Relaxed structures: P4/mmm TiAlN2(001) [rock salt (100)] on P21/m MoTe2(001)

15 cells of TiAlN2(001) on 6 of MoTe2(001), with [4-10] along [1-30]; the film is strained by +2.1% and +1.5% in the plane and −0.9% along its normal. The learned potential PET-MAD placed the film on the substrate, for up to three pairs of terminations. DFT then relaxed up to 6 Å on each side of the interface, with the rest of the substrate held and the rest of the film rigid, and the same atoms of each slab alone.

The strained slab of P4/mmm TiAlN2(001) [rock salt (100)] alone (45 Al, 90 N and 45 Ti atoms), relaxed in r2SCAN+rVV10:
180
Lattice="10.4918 6.3308 0 -10.4918 6.3308 0 0 0 24" pbc="T T F"
N -1.797 1.389 6.801
N -3.896 3.499 6.801
N 0.3 3.499 6.801
N 4.497 3.499 6.801
N -5.994 5.61 6.801
N -1.797 5.609 6.801
N 2.399 5.609 6.801
N 6.595 5.609 6.801
N -8.093 7.719 6.801
N -3.896 7.719 6.801
N 0.301 7.72 6.801
N 4.497 7.72 6.801
N -1.797 9.83 6.801
N 2.399 9.829 6.801
N 0.3 11.94 6.801
Al 0.302 1.389 6.916
Al -1.797 3.499 6.915
Al 2.4 3.499 6.915
Al -8.092 5.609 6.916
Al -3.895 5.61 6.916
Al 0.301 5.61 6.916
Al 4.498 5.61 6.916
Al 8.694 5.61 6.916
Al -5.994 7.72 6.916
Al -1.797 7.72 6.916
Al 2.4 7.719 6.916
Al 6.597 7.72 6.916
Al -3.895 9.83 6.915
Al 0.301 9.83 6.915
Al 4.498 9.83 6.915
Ti -1.797 1.389 8.932
N 0.301 1.389 8.941
Ti -3.895 3.499 8.932
N -1.797 3.499 8.941
Ti 0.301 3.499 8.932
N 2.4 3.499 8.941
Ti 4.498 3.499 8.932
N -8.092 5.61 8.941
Ti -5.993 5.609 8.932
N -3.895 5.61 8.941
Ti -1.797 5.609 8.932
N 0.301 5.61 8.941
Ti 2.4 5.609 8.932
N 4.498 5.61 8.941
Ti 6.596 5.609 8.932
N 8.695 5.61 8.941
Ti -8.092 7.72 8.932
N -5.994 7.72 8.941
Ti -3.895 7.72 8.932
N -1.797 7.72 8.941
Ti 0.302 7.72 8.932
N 2.4 7.72 8.941
Ti 4.498 7.72 8.932
N 6.596 7.72 8.941
N -3.895 9.83 8.941
Ti -1.797 9.83 8.932
N 0.301 9.83 8.941
Ti 2.4 9.83 8.932
N 4.498 9.83 8.941
Ti 0.301 11.94 8.932
N -1.797 1.389 11.015
Al 0.302 1.389 11.009
N -3.895 3.499 11.015
Al -1.797 3.499 11.009
N 0.302 3.499 11.015
Al 2.4 3.499 11.009
N 4.498 3.499 11.015
Al -8.092 5.609 11.009
N -5.993 5.609 11.015
Al -3.895 5.609 11.009
N -1.797 5.609 11.015
Al 0.302 5.609 11.009
N 2.4 5.609 11.015
Al 4.498 5.609 11.009
N 6.597 5.609 11.015
Al 8.695 5.609 11.009
N -8.092 7.72 11.015
Al -5.993 7.72 11.009
N -3.895 7.72 11.015
Al -1.797 7.72 11.009
N 0.302 7.72 11.015
Al 2.4 7.72 11.009
N 4.498 7.72 11.015
Al 6.597 7.72 11.009
Al -3.895 9.83 11.009
N -1.797 9.83 11.015
Al 0.302 9.83 11.009
N 2.4 9.83 11.015
Al 4.498 9.83 11.009
N 0.302 11.94 11.015
Ti -1.796 1.389 13.083
N 0.302 1.389 13.083
Ti -3.895 3.499 13.083
N -1.796 3.499 13.083
Ti 0.302 3.499 13.083
N 2.4 3.499 13.083
Ti 4.499 3.499 13.083
N -8.091 5.609 13.083
Ti -5.993 5.609 13.083
N -3.895 5.609 13.083
Ti -1.796 5.609 13.083
N 0.302 5.609 13.083
Ti 2.4 5.609 13.083
N 4.499 5.609 13.083
Ti 6.597 5.609 13.083
N 8.695 5.609 13.083
Ti -8.091 7.72 13.083
N -5.993 7.72 13.083
Ti -3.895 7.72 13.083
N -1.796 7.72 13.083
Ti 0.302 7.72 13.083
N 2.4 7.72 13.083
Ti 4.499 7.72 13.083
N 6.597 7.72 13.083
N -3.895 9.83 13.083
Ti -1.796 9.83 13.083
N 0.302 9.83 13.083
Ti 2.4 9.83 13.083
N 4.499 9.83 13.083
Ti 0.302 11.94 13.083
N -1.797 1.388 15.14
Al 0.303 1.389 15.14
N -3.896 3.498 15.14
Al -1.796 3.499 15.14
N 0.301 3.498 15.14
Al 2.401 3.499 15.14
N 4.497 3.498 15.14
Al -8.091 5.609 15.14
N -5.994 5.609 15.14
Al -3.894 5.609 15.14
N -1.797 5.609 15.14
Al 0.303 5.609 15.14
N 2.399 5.609 15.14
Al 4.499 5.609 15.14
N 6.596 5.609 15.14
Al 8.696 5.609 15.14
N -8.093 7.719 15.14
Al -5.992 7.72 15.14
N -3.896 7.719 15.14
Al -1.796 7.72 15.14
N 0.301 7.719 15.14
Al 2.401 7.72 15.14
N 4.497 7.719 15.14
Al 6.598 7.72 15.14
Al -3.894 9.83 15.14
N -1.797 9.829 15.14
Al 0.303 9.83 15.14
N 2.399 9.829 15.14
Al 4.499 9.83 15.14
N 0.301 11.939 15.14
Ti -1.8 1.386 17.125
Ti -3.899 3.497 17.125
Ti 0.298 3.497 17.125
Ti 4.495 3.497 17.125
Ti -5.997 5.607 17.125
Ti -1.8 5.607 17.125
Ti 2.396 5.607 17.125
Ti 6.593 5.607 17.125
Ti -8.096 7.717 17.125
Ti -3.899 7.717 17.125
Ti 0.298 7.717 17.125
Ti 4.495 7.717 17.125
Ti -1.8 9.827 17.125
Ti 2.396 9.827 17.125
Ti 0.298 11.938 17.125
N 0.298 1.387 17.162
N -1.8 3.498 17.162
N 2.397 3.498 17.162
N -8.095 5.608 17.162
N -3.898 5.608 17.162
N 0.298 5.608 17.162
N 4.495 5.608 17.162
N 8.692 5.608 17.162
N -5.997 7.718 17.162
N -1.8 7.718 17.162
N 2.397 7.718 17.162
N 6.593 7.718 17.162
N -3.898 9.828 17.162
N 0.298 9.828 17.162
N 4.495 9.828 17.162
